Relaxed structures from a DFT study of an adatom of Ti on free-standing monolayer 1T-PtSe2

They can include metastable forms and reference structures, such as a clean host or a free molecule. Learned potentials proposed many of the starting structures, and made any amorphous part.

A slab (Pt25Se50Ti, charge -2), relaxed in r2SCAN+rVV10:
76
Lattice="18.4222 0 0 -9.2111 15.9541 0 0 0 19" pbc="T T F"
Se 14.462 4.421 7.647
Se 12.62 1.214 7.654
Se 10.949 4.314 7.738
Se 9.143 1.068 7.813
Se 7.283 4.314 7.823
Se 9.116 7.493 7.824
Se 12.858 7.501 7.812
Se 5.497 1.069 7.923
Se 3.673 4.286 7.942
Se -1.82 7.42 7.916
Se 5.456 7.491 7.95
Se -3.674 10.634 7.906
Se 0.021 10.624 7.923
Se 11.035 10.656 7.924
Se -1.835 13.818 7.905
Se 1.876 13.819 7.917
Se 1.816 7.416 7.998
Se 3.699 10.675 8.001
Se 7.339 10.662 7.963
Se -5.509 13.815 8.003
Se 1.838 1.036 8.163
Se -0.029 4.123 8.191
Se 9.237 13.837 8.16
Se 5.626 13.915 8.195
Se 16.702 0.995 8.328
Pt 9.154 3.223 9.104
Pt 12.735 3.283 9.056
Pt 10.996 6.415 9.102
Pt 7.367 0.004 9.211
Pt 11.01 0.036 9.158
Pt 5.511 3.2 9.237
Pt 7.32 6.41 9.202
Pt 14.685 6.399 9.157
Pt -1.834 9.557 9.232
Pt 9.197 9.581 9.24
Pt 12.893 9.571 9.212
Pt 0.017 12.764 9.232
Pt -0.027 6.358 9.327
Pt 3.645 6.372 9.316
Pt 1.84 9.574 9.285
Pt 5.517 9.614 9.321
Pt -3.644 12.74 9.266
Pt 3.69 12.799 9.331
Pt 14.623 0.095 9.356
Pt 16.445 3.238 9.362
Pt -7.305 12.709 9.364
Pt -5.451 15.927 9.361
Pt 1.871 3.162 9.459
Pt 7.409 12.755 9.476
Pt -8.979 15.816 9.636
Se 10.971 2.171 10.442
Se 9.189 5.331 10.448
Se 12.815 5.367 10.44
Se 7.384 2.142 10.504
Se -3.692 8.497 10.536
Se 11.048 8.486 10.504
Se 0.003 14.903 10.535
Se 14.478 2.279 10.616
Se 5.53 5.317 10.575
Se -1.969 5.361 10.568
Se -0.018 8.519 10.593
Se 3.671 8.516 10.631
Se 7.372 8.506 10.578
Se -5.438 11.638 10.627
Se -1.805 11.679 10.564
Se 1.823 11.711 10.594
Se -3.588 14.847 10.625
Se 3.582 14.981 10.571
Se 3.795 2.118 10.673
Se 1.821 5.328 10.69
Se 9.283 11.604 10.682
Se 5.501 11.715 10.703
Se -7.112 14.741 10.799
Ti 16.599 1.044 10.864
Se 7.954 14.656 11.314
Se 0.466 1.704 11.353

A slab (Pt25Se50Ti, charge -2, net moment 2 μB), relaxed in r2SCAN+rVV10:
76
Lattice="18.4222 0 0 -9.2111 15.9541 0 0 0 19" pbc="T T F"
Se 12.571 1.232 7.674
Se 14.43 4.453 7.674
Se 10.934 4.325 7.813
Se 9.134 1.079 7.886
Se 7.266 4.317 7.922
Se 9.107 7.505 7.922
Se 12.845 7.506 7.886
Se 5.503 1.067 8.033
Se -1.816 7.422 7.99
Se -3.67 10.634 8.005
Se 0.027 10.621 8.009
Se 11.04 10.657 8.033
Se -1.832 13.817 8.005
Se 1.876 13.818 7.99
Se 3.618 4.248 8.092
Se 1.824 7.418 8.082
Se 5.451 7.49 8.054
Se 3.7 10.667 8.082
Se 7.343 10.699 8.092
Se -5.494 13.809 8.125
Se 16.614 1.045 8.242
Se -0.011 4.128 8.239
Se 5.631 13.902 8.239
Se 1.878 1.004 8.259
Se 9.281 13.828 8.258
Pt 12.734 3.285 9.095
Pt 11.004 0.04 9.22
Pt 9.142 3.227 9.186
Pt 10.988 6.426 9.186
Pt 14.68 6.406 9.22
Pt 7.38 0.001 9.31
Pt 14.588 0.11 9.344
Pt 5.514 3.198 9.346
Pt 16.411 3.267 9.343
Pt 7.317 6.413 9.302
Pt -5.521 9.564 9.31
Pt -1.827 9.552 9.319
Pt 9.2 9.582 9.346
Pt 0.026 12.762 9.319
Pt -0.026 6.352 9.398
Pt 3.645 6.373 9.415
Pt 1.844 9.573 9.372
Pt 5.516 9.613 9.415
Pt -3.629 12.732 9.377
Pt 3.698 12.803 9.398
Pt -7.283 12.699 9.484
Pt -5.427 15.913 9.484
Pt 1.855 3.14 9.577
Pt 7.421 12.78 9.576
Pt -8.916 15.785 9.738
Se 10.976 2.177 10.497
Se 9.189 5.332 10.539
Se 12.815 5.362 10.497
Se 7.392 2.14 10.604
Se 14.459 2.288 10.635
Se -1.97 5.345 10.624
Se -3.682 8.486 10.622
Se 11.054 8.484 10.603
Se 0.022 14.901 10.622
Se 3.598 14.989 10.625
Ti 16.62 1.042 10.708
Se 5.53 5.319 10.682
Se -0.014 8.509 10.676
Se 3.671 8.518 10.723
Se 7.371 8.508 10.681
Se -5.415 11.624 10.745
Se -1.785 11.668 10.661
Se 1.836 11.713 10.675
Se -3.562 14.833 10.745
Se 3.799 2.108 10.79
Se 1.809 5.333 10.785
Se 9.286 11.612 10.79
Se 5.498 11.723 10.785
Se -6.997 14.677 10.977
Se 0.497 1.774 11.326
Se 7.924 14.638 11.325

A slab (Pt25Se50Ti), relaxed in r2SCAN+rVV10:
76
Lattice="18.4222 0 0 -9.2111 15.9541 0 0 0 19" pbc="T T F"
Pt 0.003 0.633 7.819
Se 2.295 1.234 8
Se 16.134 1.235 7.998
Se 0.003 4.213 8.299
Se 3.718 4.293 8.342
Se 14.711 4.294 8.342
Se 9.215 13.707 8.277
Se 5.583 1.042 8.364
Se 12.845 1.042 8.364
Se 9.214 1.06 8.386
Se 7.39 4.277 8.364
Se 11.038 4.277 8.364
Se -1.847 7.442 8.377
Se 1.853 7.442 8.377
Se 5.533 7.47 8.401
Se 9.214 7.479 8.4
Se 12.895 7.47 8.401
Se -3.681 10.634 8.419
Se 0.003 10.624 8.408
Se 3.687 10.634 8.419
Se 7.372 10.674 8.435
Se 11.057 10.675 8.435
Se -5.507 13.796 8.391
Se -1.832 13.811 8.418
Se 1.839 13.811 8.418
Se 5.514 13.796 8.39
Pt 3.738 0.002 9.65
Pt 14.691 0.002 9.648
Pt 1.879 3.159 9.591
Pt 16.55 3.16 9.59
Pt 5.549 3.195 9.665
Pt 9.214 3.199 9.699
Pt 12.88 3.195 9.665
Pt 0.003 6.348 9.665
Pt -3.682 6.377 9.706
Pt 3.689 6.377 9.706
Pt 7.375 6.393 9.712
Pt 11.054 6.393 9.713
Pt -5.525 9.584 9.745
Pt -1.836 9.554 9.726
Pt 1.843 9.554 9.726
Pt 5.532 9.584 9.745
Pt 9.214 9.59 9.743
Pt 0.003 12.746 9.743
Pt -3.675 12.756 9.745
Pt 3.682 12.756 9.744
Pt -1.821 15.946 9.729
Pt 1.827 15.946 9.729
Pt -7.362 12.78 9.752
Pt 7.369 12.78 9.751
Ti 9.218 15.559 9.972
Se 0.003 2.061 10.909
Se 3.696 2.132 10.957
Se 7.375 2.136 11.023
Se 11.054 2.136 11.023
Se 14.732 2.132 10.956
Se -1.819 5.262 10.983
Se 1.825 5.262 10.983
Se 5.534 5.303 11.014
Se 9.214 5.32 11.031
Se 12.894 5.303 11.015
Se 0.003 8.463 11.031
Se -3.676 8.495 11.055
Se 3.683 8.495 11.055
Se 7.376 8.509 11.058
Se 11.053 8.509 11.059
Se -5.518 11.709 11.08
Se -1.832 11.677 11.068
Se 1.839 11.677 11.068
Se 5.525 11.71 11.079
Se 9.214 11.716 11.08
Se -3.669 14.894 11.058
Se 0.003 14.875 11.072
Se 3.676 14.894 11.057
Se -7.187 14.881 11.181
Se 7.197 14.883 11.177

A slab (Pt25Se50Ti), relaxed in HSE06:
76
Lattice="18.4601 0 0 -9.23 15.9869 0 0 0 19" pbc="T T F"
Pt 0.001 0.709 7.829
Se 2.307 1.264 8.049
Se 16.155 1.265 8.047
Se 9.231 13.692 8.325
Se 5.59 1.048 8.422
Se 12.871 1.048 8.42
Se 9.231 1.061 8.45
Se 0.001 4.242 8.372
Se 3.725 4.309 8.409
Se 7.403 4.287 8.429
Se 11.058 4.287 8.428
Se 14.737 4.31 8.407
Se -5.521 13.82 8.449
Se 5.523 13.819 8.447
Se -1.853 7.463 8.454
Se 1.855 7.463 8.454
Se 5.54 7.485 8.472
Se 9.231 7.488 8.466
Se 12.921 7.485 8.472
Se 0.001 10.648 8.48
Se -3.69 10.655 8.489
Se 3.692 10.654 8.489
Se 7.382 10.682 8.496
Se 11.079 10.683 8.497
Se -1.839 13.839 8.481
Se 1.84 13.839 8.481
Pt 1.883 3.179 9.634
Pt 16.579 3.179 9.633
Pt 3.739 0.004 9.681
Pt 14.723 0.005 9.678
Pt 5.557 3.203 9.707
Pt 9.231 3.205 9.74
Pt 12.905 3.203 9.706
Pt 0.001 6.369 9.72
Pt -3.693 6.394 9.757
Pt 3.694 6.393 9.758
Pt 7.387 6.404 9.758
Pt 11.075 6.404 9.758
Pt -5.538 9.602 9.793
Pt -1.843 9.579 9.779
Pt 1.845 9.579 9.779
Pt 5.54 9.602 9.793
Pt 9.231 9.603 9.786
Pt -7.377 12.795 9.787
Pt -3.686 12.784 9.786
Pt 0.001 12.777 9.788
Pt 3.688 12.784 9.785
Pt 7.379 12.794 9.785
Pt -1.83 15.981 9.768
Pt 1.832 15.981 9.767
Ti 9.236 15.621 9.927
Se 0 2.075 10.925
Se 3.7 2.134 10.972
Se 7.386 2.141 11.042
Se 11.076 2.141 11.041
Se 14.761 2.134 10.97
Se -1.827 5.277 11.013
Se 1.828 5.277 11.014
Se 5.544 5.312 11.04
Se 12.918 5.312 11.039
Se 9.231 5.328 11.053
Se -3.687 8.517 11.086
Se 0.001 8.488 11.064
Se 3.688 8.517 11.087
Se 7.389 8.524 11.083
Se 11.073 8.524 11.083
Se -5.535 11.738 11.1
Se -1.841 11.71 11.094
Se 1.843 11.71 11.093
Se 5.537 11.738 11.099
Se 9.23 11.734 11.096
Se -3.691 14.93 11.068
Se 0.001 14.912 11.091
Se 3.693 14.93 11.067
Se -7.228 14.919 11.171
Se 7.235 14.921 11.163

A slab (Pt25Se50Ti, charge +2, net moment 2 μB), relaxed in HSE06:
76
Lattice="18.4601 0 0 -9.23 15.9869 0 0 0 19" pbc="T T F"
Se 0.147 4.359 7.602
Se 5.572 7.441 7.631
Se 1.86 7.482 7.641
Se 3.68 10.636 7.641
Se 5.529 13.681 7.603
Se 5.517 1.047 7.732
Se 3.681 4.231 7.689
Se 7.415 4.24 7.698
Se 9.266 7.446 7.699
Se -1.875 7.474 7.731
Se -3.704 10.674 7.748
Se -0.017 10.668 7.711
Se 7.407 10.684 7.69
Se 11.082 10.686 7.733
Se -1.866 13.859 7.747
Se 1.82 13.874 7.731
Se 1.783 1.035 7.794
Se 9.237 1.054 7.768
Se 11.196 4.194 7.843
Se 12.936 7.461 7.769
Se -5.552 13.863 7.76
Se 9.225 13.926 7.794
Se 12.933 1.09 7.923
Se 16.565 1.095 7.883
Se 14.752 4.242 7.923
Pt 3.714 6.399 8.938
Pt 5.545 9.571 8.938
Pt 1.869 3.233 9.008
Pt 5.542 3.199 9
Pt 0.031 6.432 8.977
Pt 7.401 6.385 8.982
Pt -1.852 9.608 9.035
Pt 1.846 9.592 8.98
Pt 9.231 9.588 9.001
Pt 3.675 12.744 8.977
Pt -0.016 12.787 9.034
Pt 7.365 12.753 9.008
Pt 3.679 0.004 9.063
Pt 7.366 0 9.051
Pt 9.241 3.187 9.061
Pt -1.76 3.354 9.059
Pt -3.697 6.434 9.106
Pt 11.09 6.391 9.062
Pt -5.547 9.608 9.051
Pt -3.704 12.797 9.059
Pt 11.066 12.798 9.063
Pt 5.446 15.834 9.06
Pt 1.809 15.972 9.106
Pt 18.452 0.005 9.182
Pt 12.938 3.188 9.319
Se 3.717 8.512 10.241
Se 3.694 2.162 10.339
Se 7.365 2.152 10.329
Se 5.544 5.345 10.277
Se 9.216 5.337 10.34
Se 1.886 5.372 10.279
Se 0.017 8.536 10.307
Se 7.373 8.513 10.277
Se 11.049 8.533 10.329
Se -1.85 11.726 10.347
Se 1.846 11.705 10.307
Se 5.521 11.668 10.279
Se 9.205 11.707 10.339
Se -1.787 5.407 10.353
Se -3.695 8.572 10.367
Se -5.558 11.732 10.358
Se 3.654 14.831 10.353
Se -7.376 14.917 10.401
Se -3.708 14.935 10.358
Se -0.041 14.901 10.367
Ti 16.12 1.352 10.459
Se 11.001 2.107 10.459
Se 12.907 5.406 10.459
Se 0.045 2.19 10.553
Se 7.356 14.853 10.553
Se 14.287 2.409 11.398

A slab (Pt25Se50Ti, charge +1, net moment 1 μB), relaxed in HSE06:
76
Lattice="18.4601 0 0 -9.23 15.9869 0 0 0 19" pbc="T T F"
Se 0.226 4.432 7.491
Se 1.869 7.514 7.649
Se 5.575 7.453 7.644
Se 5.531 13.653 7.581
Se 1.799 1.052 7.717
Se 5.517 1.055 7.706
Se 16.573 1.057 7.72
Se 3.682 4.247 7.674
Se 7.406 4.252 7.691
Se 9.26 7.444 7.7
Se -1.867 7.463 7.713
Se 3.689 10.644 7.658
Se -3.703 10.66 7.721
Se -0.005 10.667 7.707
Se 7.407 10.669 7.694
Se 11.084 10.66 7.716
Se -5.554 13.854 7.716
Se -1.864 13.857 7.722
Se 1.829 13.875 7.723
Se 9.219 13.879 7.724
Se 9.229 1.058 7.755
Se 11.19 4.189 7.838
Se 12.94 7.443 7.758
Se 12.908 1.119 7.882
Se 14.732 4.197 7.901
Pt -1.719 3.276 8.908
Pt 3.712 6.406 8.937
Pt 3.668 0.004 9.013
Pt 7.359 -0.001 9.028
Pt 1.863 3.242 8.955
Pt 5.529 3.2 8.986
Pt 0.038 6.438 8.957
Pt 7.398 6.386 8.988
Pt -5.538 9.592 9.033
Pt -1.849 9.599 9.013
Pt 1.852 9.606 8.992
Pt 5.547 9.577 8.956
Pt 9.236 9.583 9.002
Pt -3.707 12.792 9.023
Pt -0.016 12.791 9.019
Pt 3.683 12.759 8.979
Pt 7.367 12.753 8.991
Pt 11.065 12.79 9.021
Pt 5.462 15.879 8.965
Pt 9.23 3.185 9.052
Pt -3.68 6.398 9.076
Pt 11.094 6.384 9.055
Pt 1.812 15.981 9.085
Pt 9.209 15.981 9.057
Pt 12.926 3.193 9.321
Se 1.874 5.361 10.246
Se 3.68 2.145 10.307
Se 7.353 2.144 10.313
Se -1.756 5.325 10.271
Se 5.537 5.337 10.275
Se 9.217 5.331 10.335
Se -3.681 8.546 10.338
Se 0.01 8.545 10.31
Se 3.714 8.515 10.253
Se 7.379 8.515 10.287
Se 11.062 8.526 10.322
Se -5.555 11.728 10.325
Se -1.855 11.726 10.32
Se 1.844 11.734 10.315
Se 5.525 11.685 10.287
Se 9.213 11.717 10.319
Se -7.399 14.921 10.329
Se -3.723 14.929 10.321
Se -0.044 14.905 10.346
Se 3.689 14.88 10.314
Ti 15.939 1.542 10.382
Se 0.007 2.118 10.433
Se 12.918 5.41 10.444
Se 7.342 14.919 10.415
Se 10.982 2.098 10.454
Se 14.172 2.501 11.509

A slab (Pt25Se50Ti, charge +1, net moment 1 μB), relaxed in HSE06:
76
Lattice="18.4601 0 0 -9.23 15.9869 0 0 0 19" pbc="T T F"
Se 5.525 13.563 7.73
Se 5.523 7.384 7.83
Se 9.224 7.423 7.821
Se 3.651 10.609 7.841
Se 7.385 10.645 7.812
Se 7.402 4.2 7.921
Se 1.834 7.433 7.897
Se 12.952 7.468 7.934
Se -3.681 10.692 7.931
Se -0.003 10.673 7.929
Se 11.084 10.691 7.873
Se 5.527 1.045 7.976
Se 9.284 1.052 8.006
Se 3.624 4.191 7.983
Se 11.162 4.19 8.006
Se -1.854 7.482 7.984
Se -5.534 13.886 7.964
Se -1.837 13.875 7.958
Se 1.856 13.887 7.968
Se 9.239 13.943 8.003
Se 1.777 1.044 8.1
Se -0.054 4.225 8.084
Se 13.062 1.084 8.247
Se 14.821 4.293 8.187
Se 16.574 1.137 8.3
Pt 5.533 9.541 9.101
Pt 9.224 9.571 9.122
Pt 3.691 6.371 9.199
Pt 7.386 6.367 9.159
Pt 11.069 6.413 9.194
Pt -5.546 9.623 9.206
Pt 1.844 9.575 9.199
Pt 3.684 12.717 9.191
Pt 7.381 12.691 9.156
Pt -7.381 12.788 9.24
Pt 0.01 12.797 9.249
Pt 7.399 0.003 9.276
Pt 5.54 3.184 9.251
Pt 9.254 3.187 9.281
Pt 0.006 6.438 9.283
Pt -3.701 6.482 9.344
Pt -1.844 9.631 9.252
Pt -3.686 12.807 9.254
Pt -5.533 15.984 9.313
Pt 1.875 15.979 9.346
Pt 1.837 3.198 9.359
Pt 5.537 15.765 9.361
Pt 12.945 3.27 9.49
Pt -9.214 15.957 9.48
Pt -1.846 3.372 9.602
Se 7.383 8.506 10.421
Se 5.544 11.627 10.429
Se 5.555 5.339 10.511
Se 9.225 5.363 10.509
Se 3.72 8.509 10.452
Se 11.043 8.545 10.466
Se 9.239 11.65 10.495
Se -5.547 11.725 10.529
Se 1.844 11.686 10.533
Se 3.719 2.141 10.617
Se 7.387 2.15 10.561
Se 1.867 5.374 10.584
Se 12.848 5.487 10.636
Se -3.715 8.629 10.572
Se 0.008 8.569 10.556
Se -1.84 11.747 10.554
Se 3.685 14.769 10.598
Se -7.331 14.857 10.645
Se -3.675 14.924 10.578
Se 0 14.908 10.58
Se 11.058 2.138 10.671
Se -1.812 5.555 10.713
Se 7.452 14.636 10.784
Ti 16.193 1.071 10.906
Se 0.069 2.137 10.941
Se 14.71 2.967 11.27

A slab (Pt25Se50Ti), relaxed in HSE06:
76
Lattice="18.4601 0 0 -9.23 15.9869 0 0 0 19" pbc="T T F"
Se 0.222 4.409 7.465
Se 5.523 13.589 7.466
Se 1.849 1.07 7.621
Se 5.549 1.062 7.646
Se 16.602 1.072 7.605
Se 3.694 4.249 7.642
Se 7.404 4.259 7.644
Se 5.562 7.447 7.616
Se 9.244 7.446 7.644
Se 1.862 7.496 7.634
Se 3.67 10.627 7.635
Se 7.398 10.663 7.643
Se 11.085 10.651 7.647
Se -5.533 13.852 7.633
Se 9.228 13.851 7.622
Se 9.253 1.061 7.708
Se -1.863 7.447 7.681
Se 12.938 7.443 7.708
Se -3.692 10.653 7.659
Se 0.007 10.654 7.669
Se -1.841 13.858 7.66
Se 1.85 13.878 7.682
Se 12.939 1.151 7.85
Se 11.182 4.202 7.785
Se 14.703 4.205 7.849
Pt 3.693 0.001 8.934
Pt -1.762 3.244 8.863
Pt 1.873 3.225 8.914
Pt 5.542 3.196 8.943
Pt 0.027 6.414 8.934
Pt 3.708 6.397 8.918
Pt 7.394 6.389 8.946
Pt 5.544 9.578 8.918
Pt 9.234 9.589 8.944
Pt -7.384 12.789 8.934
Pt 3.689 12.757 8.936
Pt 7.375 12.753 8.915
Pt 5.539 15.892 8.865
Pt -9.22 15.981 8.921
Pt 9.233 3.188 9.003
Pt -3.689 6.394 9.035
Pt 11.086 6.397 9.002
Pt -5.535 9.594 8.971
Pt -1.845 9.592 8.967
Pt 1.849 9.591 8.971
Pt -3.692 12.79 8.952
Pt 0 12.789 8.967
Pt -1.846 15.983 8.972
Pt 1.848 15.985 9.037
Pt 12.9 3.211 9.277
Se -1.782 5.3 10.238
Se 1.867 5.339 10.221
Se 5.543 5.329 10.242
Se 3.714 8.513 10.23
Se 7.387 8.522 10.242
Se 5.54 11.7 10.222
Se -7.385 14.922 10.226
Se 3.749 14.881 10.239
Ti 15.754 1.564 10.326
Se -0.012 2.095 10.292
Se 3.695 2.124 10.252
Se 7.367 2.135 10.266
Se 9.218 5.336 10.286
Se -0.009 8.529 10.286
Se 11.065 8.539 10.266
Se -3.684 8.552 10.289
Se -5.545 11.736 10.252
Se -1.85 11.726 10.261
Se 1.839 11.73 10.286
Se 9.239 11.724 10.252
Se -3.706 14.921 10.252
Se -0.019 14.902 10.29
Se 7.409 14.95 10.292
Se 10.975 2.099 10.406
Se 12.9 5.433 10.405
Se 14.062 2.541 11.535

A slab (Pt25Se50Ti, charge -1, net moment 1 μB), relaxed in HSE06:
76
Lattice="18.4601 0 0 -9.23 15.9869 0 0 0 19" pbc="T T F"
Se 3.869 4.347 7.432
Se 0.16 4.384 7.431
Se 5.528 13.578 7.412
Se 1.859 7.492 7.549
Se 5.597 7.466 7.526
Se 1.778 1.061 7.624
Se 5.533 1.062 7.581
Se 16.591 1.073 7.647
Se 7.451 4.265 7.574
Se -1.881 7.448 7.643
Se 9.275 7.447 7.595
Se 3.677 10.627 7.561
Se 7.418 10.646 7.571
Se -3.698 10.658 7.619
Se -0.003 10.657 7.602
Se 11.095 10.655 7.613
Se -5.546 13.855 7.599
Se -1.853 13.862 7.603
Se 1.846 13.888 7.627
Se 9.233 13.867 7.599
Se 9.257 1.07 7.665
Se 12.95 7.442 7.691
Se 11.207 4.203 7.771
Se 12.942 1.168 7.856
Se 14.717 4.198 7.872
Pt 5.56 3.212 8.845
Pt 1.897 3.255 8.77
Pt 3.729 6.408 8.809
Pt 5.551 9.58 8.847
Pt 3.672 0.016 8.886
Pt 7.373 0.003 8.911
Pt -1.753 3.234 8.906
Pt 0.029 6.415 8.871
Pt 7.409 6.394 8.875
Pt -5.529 9.6 8.943
Pt -1.844 9.598 8.918
Pt 1.85 9.588 8.889
Pt 9.244 9.587 8.898
Pt 7.373 12.738 8.864
Pt -7.386 12.795 8.908
Pt -3.697 12.799 8.908
Pt -0.005 12.792 8.905
Pt 3.684 12.751 8.874
Pt 5.521 15.878 8.867
Pt 11.069 -0.001 9.004
Pt 9.242 3.19 8.967
Pt -3.678 6.397 9.03
Pt 11.097 6.4 8.979
Pt 9.201 15.963 8.965
Pt 12.898 3.217 9.297
Se 3.678 2.181 10.127
Se 1.899 5.336 10.097
Se 5.546 5.338 10.142
Se 7.356 2.136 10.209
Se -1.753 5.322 10.226
Se 9.216 5.34 10.244
Se 0.005 8.538 10.221
Se 3.71 8.515 10.151
Se 7.384 8.523 10.176
Se 11.071 8.545 10.239
Se -5.54 11.743 10.219
Se -1.847 11.735 10.209
Se 1.833 11.722 10.215
Se 5.529 11.693 10.163
Se 9.232 11.717 10.211
Se -7.379 14.923 10.211
Se -3.71 14.936 10.197
Se -0.036 14.898 10.235
Se 3.721 14.854 10.209
Se -3.672 8.568 10.262
Se 7.363 14.866 10.265
Ti 15.688 1.568 10.353
Se 10.96 2.088 10.394
Se 12.903 5.448 10.405
Se -0.259 1.95 10.506
Se 14.024 2.59 11.588

A slab (Pt25Se50Ti, charge -1, net moment 1 μB), relaxed in HSE06:
76
Lattice="18.4601 0 0 -9.23 15.9869 0 0 0 19" pbc="T T F"
Se 5.541 13.523 7.796
Se 14.461 4.47 7.879
Se 9.15 7.454 7.893
Se 12.888 7.519 7.933
Se 7.359 10.649 7.932
Se 11.052 10.667 7.918
Se 7.362 4.229 8.003
Se 11.063 4.225 7.995
Se 1.849 7.429 8.029
Se 5.481 7.397 7.977
Se -1.835 7.472 8.026
Se 3.658 10.619 7.965
Se -3.686 10.686 7.969
Se 0.019 10.665 7.998
Se -5.522 13.884 8.021
Se -1.82 13.873 8.007
Se 1.878 13.884 8.028
Se 9.22 13.897 8.027
Se 5.533 1.054 8.069
Se 9.274 1.063 8.056
Se 3.598 4.198 8.128
Se 1.832 1.042 8.21
Se 13.063 1.095 8.25
Se 16.633 1.169 8.34
Se -0.025 4.182 8.254
Pt 11.033 6.431 9.208
Pt -5.561 9.632 9.247
Pt 5.52 9.556 9.239
Pt 9.207 9.58 9.217
Pt 9.226 3.198 9.331
Pt 7.357 6.378 9.268
Pt -3.746 6.494 9.305
Pt -1.846 9.622 9.294
Pt 1.841 9.58 9.309
Pt 3.701 12.744 9.281
Pt 7.386 12.709 9.257
Pt -7.372 12.774 9.283
Pt -3.671 12.797 9.301
Pt 0.023 12.799 9.306
Pt -1.816 15.985 9.34
Pt 11.121 0.007 9.381
Pt 5.536 3.179 9.361
Pt 12.883 3.295 9.425
Pt -0.009 6.426 9.38
Pt 3.666 6.365 9.358
Pt -5.502 15.962 9.409
Pt -1.991 3.454 9.51
Pt -9.156 15.9 9.524
Pt 5.584 15.882 9.457
Pt 1.842 3.145 9.555
Se 7.379 8.517 10.542
Se 11.053 8.544 10.518
Se 5.545 11.662 10.549
Se 5.549 5.322 10.641
Se 9.225 5.365 10.564
Se 12.831 5.484 10.589
Se 3.7 8.524 10.594
Se -3.722 8.626 10.604
Se -0.022 8.576 10.637
Se -5.528 11.733 10.589
Se -1.833 11.74 10.599
Se 1.845 11.714 10.62
Se 9.259 11.673 10.576
Se 3.72 14.832 10.637
Se 0.019 14.909 10.631
Se 7.392 2.125 10.652
Se 11.049 2.143 10.695
Se 1.824 5.357 10.728
Se -1.914 5.541 10.689
Se -7.295 14.8 10.712
Se -3.636 14.891 10.653
Se 3.773 2.092 10.753
Se 7.413 14.735 10.806
Ti 16.465 1.321 10.864
Se 0.468 1.765 11.204
Se 14.644 2.967 11.163

A slab (Pt25Se50Ti, charge -2), relaxed in HSE06:
76
Lattice="18.4601 0 0 -9.23 15.9869 0 0 0 19" pbc="T T F"
Se 4.153 4.507 7.256
Se 0.102 4.342 7.508
Se 5.52 13.567 7.492
Se 5.519 1.052 7.61
Se 7.488 4.268 7.613
Se 1.843 7.48 7.576
Se 5.617 7.48 7.556
Se 3.675 10.621 7.617
Se 7.42 10.638 7.645
Se 1.723 1.045 7.709
Se 9.252 1.072 7.733
Se -1.91 7.436 7.718
Se 9.294 7.45 7.67
Se -3.716 10.647 7.694
Se -0.025 10.645 7.651
Se 11.088 10.653 7.704
Se -5.569 13.838 7.667
Se -1.872 13.849 7.654
Se 1.831 13.883 7.686
Se 9.215 13.866 7.696
Se 16.563 1.062 7.768
Se 12.945 7.433 7.791
Se 11.217 4.194 7.878
Se 12.926 1.171 7.967
Se 14.696 4.185 7.991
Pt 1.851 3.222 8.809
Pt 5.575 3.222 8.836
Pt 3.743 6.41 8.8
Pt 3.653 0.022 8.929
Pt 0.023 6.397 8.915
Pt 7.411 6.392 8.917
Pt 1.838 9.573 8.927
Pt 5.547 9.58 8.91
Pt 3.665 12.738 8.939
Pt 7.354 -0.001 8.954
Pt -1.781 3.213 9.032
Pt 9.239 3.184 9.045
Pt -5.537 9.596 9.033
Pt -1.855 9.588 8.985
Pt 9.238 9.582 8.982
Pt 7.356 12.724 8.951
Pt -3.712 12.794 8.972
Pt -0.022 12.781 8.958
Pt 11.06 12.795 8.996
Pt 5.491 15.862 8.973
Pt -3.684 6.388 9.132
Pt 11.094 6.394 9.076
Pt 1.817 15.974 9.082
Pt 9.168 15.951 9.081
Pt 12.88 3.208 9.426
Se 3.667 2.222 10.095
Se 1.927 5.304 10.066
Se 5.535 5.331 10.139
Se 3.69 8.5 10.196
Se 7.368 8.512 10.236
Se -3.724 14.942 10.244
Se 7.329 2.123 10.26
Se -1.741 5.322 10.311
Se 9.196 5.333 10.317
Se 0.006 8.525 10.268
Se 11.062 8.543 10.333
Se -3.673 8.568 10.349
Se -5.546 11.745 10.3
Se -1.856 11.729 10.27
Se 1.813 11.703 10.265
Se 5.501 11.697 10.251
Se 9.215 11.711 10.299
Se 3.686 14.828 10.295
Se -7.379 14.931 10.289
Se -0.064 14.884 10.291
Se 7.325 14.839 10.374
Ti 15.635 1.552 10.474
Se 10.938 2.053 10.505
Se 12.892 5.446 10.519
Se -0.343 1.904 10.658
Se 14.001 2.591 11.744
